Relaxed structures from a DFT study of these cases:
- perovskite SrTiO3 with 2 Hf for Ti in 8 formula units; one quasi-random cell, stress-free
- perovskite SrHfO3; stress-free

They can include metastable forms, forms that only their symmetry keeps from distorting, and reference structures, such as a clean host or a free molecule. Many lattices were held, and may come from another functional. Learned potentials proposed many of the starting structures, and made any amorphous part.

A crystal, started in the perovskite structure (HfSr4Ti3O12), relaxed in r2SCAN+rVV10 with the lattice free:
{"group": "Cc", "cell": {"a": 11.135, "b": 11.169, "c": 7.918, "beta": 90.03}, "sites": [["Hf", "4a", 0.2527, 0.0006, 0.7526], ["O", "4a", 0.0183, 0.2285, 0.9976], ["O", "4a", 0.123, 0.1287, 0.7099], ["O", "4a", 0.124, 0.1295, 0.2875], ["O", "4a", 0.1287, 0.3769, 0.2454], ["O", "4a", 0.1306, 0.3749, 0.7582], ["O", "4a", 0.2535, 0.4939, 0.5012], ["O", "4a", 0.2538, 0.0399, 0.0014], ["O", "4a", 0.3774, 0.3751, 0.2456], ["O", "4a", 0.3781, 0.3757, 0.7583], ["O", "4a", 0.3826, 0.1295, 0.7098], ["O", "4a", 0.3845, 0.1274, 0.2873], ["O", "4a", 0.4879, 0.2285, 0.9974], ["Sr", "4a", 0.0077, 0.4992, 0.0087], ["Sr", "4a", 0.2517, 0.2585, 0.5069], ["Sr", "4a", 0.252, 0.2614, 0.0116], ["Sr", "4a", 0.4959, 0.4987, 0.0083], ["Ti", "4a", 0.0025, 0.2473, 0.7668], ["Ti", "4a", 0.2501, 0.4994, 0.7608], ["Ti", "4a", 0.5, 0.25, 0.7666]]}

A crystal, started in the perovskite structure (HfSr4Ti3O12), relaxed in LDA with the lattice free:
{"group": "Cmc2_1", "cell": {"a": 11.016, "b": 11.064, "c": 7.809}, "sites": [["Hf", "4a", 0, 0.4993, 0.2525], ["O", "4a", 0, 0.0075, 0.0027], ["O", "4a", 0, 0.455, 0.5015], ["O", "8b", 0.1237, 0.1249, 0.2604], ["O", "8b", 0.1244, 0.1241, 0.7445], ["O", "8b", 0.13, 0.3708, 0.205], ["O", "8b", 0.1305, 0.3717, 0.793], ["O", "8b", 0.2333, 0.2742, 0.4992], ["Sr", "4a", 0, 0.2366, 0.5104], ["Sr", "4a", 0, 0.2412, 0.0061], ["Sr", "8b", 0.2436, 0.001, 0.5077], ["Ti", "4a", 0, 0.0006, 0.2584], ["Ti", "8b", 0.2488, 0.2514, 0.2653]]}

A crystal, started in the perovskite structure (HfSr4Ti3O12), loosely relaxed in PBEsol with the lattice free:
{"group": "Cc", "cell": {"a": 11.121, "b": 11.151, "c": 7.912, "beta": 90.01}, "sites": [["Hf", "4a", 0.2542, 0.4993, 0.25], ["O", "4a", 0.0208, 0.2734, 0.0051], ["O", "4a", 0.1229, 0.3733, 0.2953], ["O", "4a", 0.1286, 0.1207, 0.7587], ["O", "4a", 0.1289, 0.3677, 0.7133], ["O", "4a", 0.1355, 0.1278, 0.2439], ["O", "4a", 0.2555, 0.0069, 0.5013], ["O", "4a", 0.2575, 0.4581, 0.0014], ["O", "4a", 0.3774, 0.1274, 0.7578], ["O", "4a", 0.3826, 0.3682, 0.2961], ["O", "4a", 0.3828, 0.1219, 0.2433], ["O", "4a", 0.39, 0.3757, 0.7142], ["O", "4a", 0.4892, 0.2726, 0.0054], ["Sr", "4a", 0.008, 0.0004, 0.9914], ["Sr", "4a", 0.2519, 0.2414, 0.4951], ["Sr", "4a", 0.2525, 0.2379, 0.9898], ["Sr", "4a", 0.496, 0.0019, 0.9947], ["Ti", "4a", 0.0003, 0.2509, 0.7356], ["Ti", "4a", 0.003, 0.2538, 0.235], ["Ti", "4a", 0.2498, 0.0007, 0.2411]]}

A crystal, started in the perovskite structure (2 Hf, 24 O, 8 Sr and 6 Ti atoms), loosely relaxed in PBEsol with the lattice free:
40
Lattice="7.8699 -0.0128 0.0005 -0.0128 7.8713 -0.0008 0.0005 -0.0008 7.9135" pbc="T T T"
O 1.656 2.285 0.041
O 5.863 5.937 0.042
O 6.234 1.886 0.073
O 2.045 5.577 0.073
O 4.027 1.957 1.716
O 1.962 7.786 1.712
Ti 5.949 1.959 1.89
Ti 1.983 5.866 1.889
Ti 5.922 5.89 1.937
Hf 1.985 1.96 2.009
O 5.929 3.921 1.955
O 0.007 5.876 1.956
O 3.966 5.884 2.078
O 5.924 7.833 2.078
O 7.822 1.938 2.374
O 1.998 3.991 2.375
Sr 3.994 3.984 3.936
Sr 7.825 3.982 3.948
Sr 4.045 7.761 3.909
Sr 7.824 7.814 3.934
O 2.319 1.615 3.998
O 5.616 2.005 4.03
O 5.977 5.822 3.999
O 1.925 6.2 4.029
O 7.824 1.919 5.674
O 2.003 3.989 5.67
Ti 5.903 1.963 5.847
Ti 1.979 5.913 5.846
O 3.965 5.889 5.912
Ti 5.911 5.9 5.893
O 5.906 7.834 5.912
Hf 1.997 1.948 5.966
O 5.923 3.921 6.034
O 0.007 5.895 6.035
O 4.03 1.953 6.331
O 1.981 7.784 6.332
Sr 4.016 3.958 7.892
Sr 7.793 4.012 7.866
Sr 4.016 7.79 7.906
Sr 7.847 7.792 7.89

A crystal, started in the perovskite structure (HfSr4Ti3O12), loosely relaxed in PBEsol with the lattice free:
{"group": "C2", "cell": {"a": 11.163, "b": 11.129, "c": 7.885, "beta": 90.04}, "sites": [["Hf", "2a", 0, 0.2499, 0], ["Hf", "2b", 0, 0.2488, 0.5], ["O", "4c", 0.0077, 0.7476, 0.2501], ["O", "4c", 0.0429, 0.2461, 0.25], ["O", "4c", 0.1239, 0.8719, 0.5106], ["O", "4c", 0.1243, 0.8711, 0.9939], ["O", "4c", 0.1245, 0.6231, 0.9895], ["O", "4c", 0.1252, 0.6239, 0.5062], ["O", "4c", 0.1282, 0.1179, 0.5468], ["O", "4c", 0.1283, 0.1175, 0.9632], ["O", "4c", 0.129, 0.3778, 0.9531], ["O", "4c", 0.1291, 0.3782, 0.5368], ["O", "4c", 0.2262, 0.4827, 0.2434], ["O", "4c", 0.2265, 0.0138, 0.2568], ["Sr", "4c", 0.0008, 0.9953, 0.7525], ["Sr", "4c", 0.0017, 0.5073, 0.7476], ["Sr", "4c", 0.2374, 0.7504, 0.7505], ["Sr", "4c", 0.2415, 0.7513, 0.2507], ["Ti", "2a", 0, 0.7538, 0], ["Ti", "2b", 0, 0.7546, 0.5], ["Ti", "4c", 0.2456, 0.5012, 0.0108], ["Ti", "4c", 0.2492, 0.503, 0.5104]]}
